Relaxed surfaces of Ca4Ir7As6 (Im-3m)

Miller indices refer to the conventional cell with roughly a = 8.3 Å. A slab's termination, or an adsorbate's site, needn't be the most stable one. Unless it was free, the lattice is the bulk crystal's, which may come from another functional.

A (321) slab (30 As, 20 Ca and 35 Ir atoms), relaxed in r2SCAN with the first 33 atoms held:
85
Lattice="7.2239 0 0 -2.408 18.0195 0 0 0 26.9635" pbc="T T F"
As 6.363 0.781 11.333
Ir 1.204 9.332 11.492
Ir -1.204 13.836 11.492
Ir 6.02 3.218 12.049
As 3.955 4.735 11.969
Ca 3.612 7.723 12.049
Ir 1.204 12.227 12.049
Ca -1.204 16.732 12.049
Ir 2.408 16.732 12.049
As 3.269 10.71 12.13
Ir 1.204 1.609 12.607
Ir 6.02 6.114 12.607
As -0.861 8.643 12.846
As 0.861 14.665 12.765
Ca 1.204 4.505 13.164
Ca 3.612 13.515 13.164
As 3.269 0.367 13.482
As -0.861 12.364 13.562
Ir 3.612 2.896 13.721
Ir 1.204 7.401 13.721
As 3.955 16.319 14.198
Ca 6.02 1.287 14.279
Ir 3.612 5.792 14.279
Ca 1.204 10.297 14.279
Ir 4.816 10.297 14.279
Ir -1.204 14.802 14.279
As 5.677 4.275 14.359
Ir 1.204 13.193 14.836
Ir -1.204 17.698 14.836
As 3.269 8.229 14.995
As 1.547 2.207 15.075
Ca 6.02 7.079 15.393
Ca 1.204 16.089 15.393
As -0.655 17.556 7.489
Ir 1.419 16.194 7.936
Ca 3.762 17.795 7.93
Ir 3.479 1.052 8.402
Ir 3.459 14.847 8.423
As 3.835 3.399 8.491
Ca 1.151 8.3 8.738
As 5.432 13.37 8.877
As 3.973 7.288 9.107
Ir -1.236 15.864 9.336
Ir 5.837 2.293 9.361
Ca 1.014 13.882 9.531
Ca 5.948 5.156 9.659
As 1.722 11.094 9.665
Ir 1.151 0.688 9.81
Ir 3.609 9.519 9.94
As 0.889 17.101 10
Ir 2.514 5.153 10.084
As 0.818 3.118 10.374
Ir 5.949 8.007 10.372
Ir 3.622 12.582 10.425
Ca -1.135 10.965 10.596
As 3.928 15.161 10.684
Ca 3.554 1.938 11.023
As 0.848 6.766 11.227
As 3.268 11.898 15.713
As 1.567 5.874 15.792
Ir 3.617 0.958 15.996
Ir 3.578 14.513 15.95
Ir -0.015 3.769 16.197
As -0.879 9.901 16.392
Ca -1.149 12.927 16.415
Ir 1.234 8.382 16.505
Ca 3.688 3.86 16.642
As -1.614 15.925 16.564
Ir 3.587 17.413 16.555
Ir 3.656 6.797 17.071
Ir 1.265 11.231 17.052
As 5.756 1.837 17.187
As 1.637 13.687 17.425
Ca 1.223 0.687 17.692
Ir 6.036 8.058 18.012
As 1.466 17.357 17.99
As 5.54 5.711 18.125
Ca 3.562 9.609 18.132
Ir 3.808 12.586 18.066
Ir -0.02 15.295 18.179
Ir -1.137 11.072 18.531
Ca 1.196 6.453 18.656
Ca 3.653 15.415 18.811
As 0.722 9.467 18.885
As -1.417 13.337 19.276
